Relaxed structures: In0.375Ga0.625As/In0.625Ga0.375P on In0.375Ga0.625As(001)

Each layer is strained to the substrate's lattice, and an alloy is one quasirandom cell.

Bulk In0.625Ga0.375P, strained in its (001) plane (In0.625Ga0.375P), relaxed in r2SCAN+rVV10:
{"group": "Pm", "cell": {"a": 8.222, "b": 8.222, "c": 11.231, "beta": 90.0}, "sites": [["Ga", "1a", 0.503, 0, 0.5675], ["Ga", "1a", 0.5056, 0, 0.0572], ["Ga", "1a", 0.9958, 0, 0.5663], ["Ga", "1b", 0.5039, 0.5, 0.5689], ["Ga", "2c", 0.7451, 0.2457, 0.8081], ["In", "1a", 0.9962, 0, 0.0568], ["In", "1b", 0.5044, 0.5, 0.0581], ["In", "1b", 0.9954, 0.5, 0.0574], ["In", "1b", 0.9954, 0.5, 0.5674], ["In", "2c", 0.2541, 0.2454, 0.8081], ["In", "2c", 0.2551, 0.2453, 0.3166], ["In", "2c", 0.7458, 0.2452, 0.3181], ["P", "1a", 0.2493, 0, 0.6731], ["P", "1a", 0.2643, 0, 0.1764], ["P", "1a", 0.7372, 0, 0.182], ["P", "1a", 0.7491, 0, 0.6872], ["P", "1b", 0.2497, 0.5, 0.1871], ["P", "1b", 0.2629, 0.5, 0.6826], ["P", "1b", 0.7363, 0.5, 0.6967], ["P", "1b", 0.7502, 0.5, 0.1928], ["P", "2c", 0.5016, 0.2501, 0.4554], ["P", "2c", 0.5121, 0.2368, 0.935], ["P", "2c", 0.9874, 0.2501, 0.9245], ["P", "2c", 0.9993, 0.2364, 0.4455]]}

A superlattice of the two layers (24 As, 22 Ga, 26 In and 24 P atoms), relaxed in r2SCAN:
96
Lattice="8.2222 0 0 0 8.2222 0 0 0 34.3029" pbc="T T T"
Ga 0.012 4.154 0.739
Ga 4.103 4.147 0.763
In 0.012 8.194 0.76
Ga 4.103 8.18 0.767
As 2.055 4.202 2.126
As 6.171 4.202 2.106
As 2.164 8.125 2.236
As 6.063 8.125 2.216
In 2.096 2.089 3.647
In 6.129 2.089 3.635
Ga 2.092 6.124 3.637
Ga 6.134 6.125 3.623
As 8.221 6.161 4.957
As 8.22 2.047 5.141
As 4.116 6.059 5.076
As 4.116 2.16 5.26
In 0 4.153 6.628
Ga 4.114 4.153 6.638
In 0 8.167 6.634
In 4.115 8.178 6.635
As 2.159 4.131 8.11
As 6.066 4.131 8.113
As 2.058 8.216 8.224
As 6.168 8.216 8.227
Ga 2.092 2.095 9.529
Ga 6.134 2.095 9.531
Ga 2.091 6.139 9.521
Ga 6.135 6.139 9.523
As 0.002 6.07 10.813
As 0.002 2.163 10.863
As 4.112 6.165 10.918
As 4.112 2.056 10.97
Ga 4.113 4.144 12.311
Ga 0 4.15 12.298
In 0.001 8.198 12.317
Ga 4.113 8.185 12.322
As 2.056 4.198 13.669
As 6.167 4.197 13.673
As 2.163 8.127 13.782
As 6.061 8.127 13.785
In 2.096 2.088 15.199
In 6.128 2.087 15.207
Ga 2.093 6.124 15.187
Ga 6.132 6.124 15.193
As 0.004 6.162 16.512
As 4.108 6.057 16.631
As 0.005 2.046 16.705
As 4.107 2.158 16.823
In 0.005 4.157 18.189
Ga 4.107 4.155 18.198
In 0.005 8.164 18.198
In 4.104 8.173 18.198
P 6.057 4.142 19.543
P 2.166 4.142 19.574
P 2.054 8.197 19.694
P 6.166 8.197 19.664
In 2.095 2.095 21.096
In 6.129 2.095 21.056
In 2.096 6.13 21.149
In 6.128 6.129 21.109
P 8.2 2.169 22.516
P 4.137 2.055 22.628
P 8.201 6.056 22.551
P 4.136 6.168 22.664
Ga 4.151 0.006 23.914
In 8.178 0.008 23.893
Ga 4.14 4.105 23.896
Ga 8.179 4.106 23.881
P 2.048 4.108 25.07
P 2.161 0.003 25.176
P 6.159 4.108 25.237
P 6.056 0.002 25.344
In 2.088 2.092 26.581
Ga 6.127 2.091 26.581
In 2.088 6.129 26.58
Ga 6.127 6.13 26.582
P 8.116 2.054 27.876
P 8.116 6.168 27.886
P 4.213 2.163 27.992
P 4.213 6.059 28.001
In 4.155 0.007 29.37
In 8.177 0.007 29.362
Ga 4.163 4.105 29.358
In 8.185 4.104 29.357
P 2.172 4.096 30.671
P 2.053 0.016 30.793
P 6.059 4.096 30.769
P 6.169 0.016 30.892
In 2.096 6.128 32.199
In 2.098 2.096 32.257
In 6.13 2.097 32.324
In 6.132 6.128 32.266
P 0.02 2.172 33.736
P 0.02 6.059 33.653
P 4.095 2.054 33.849
P 4.095 6.164 33.763
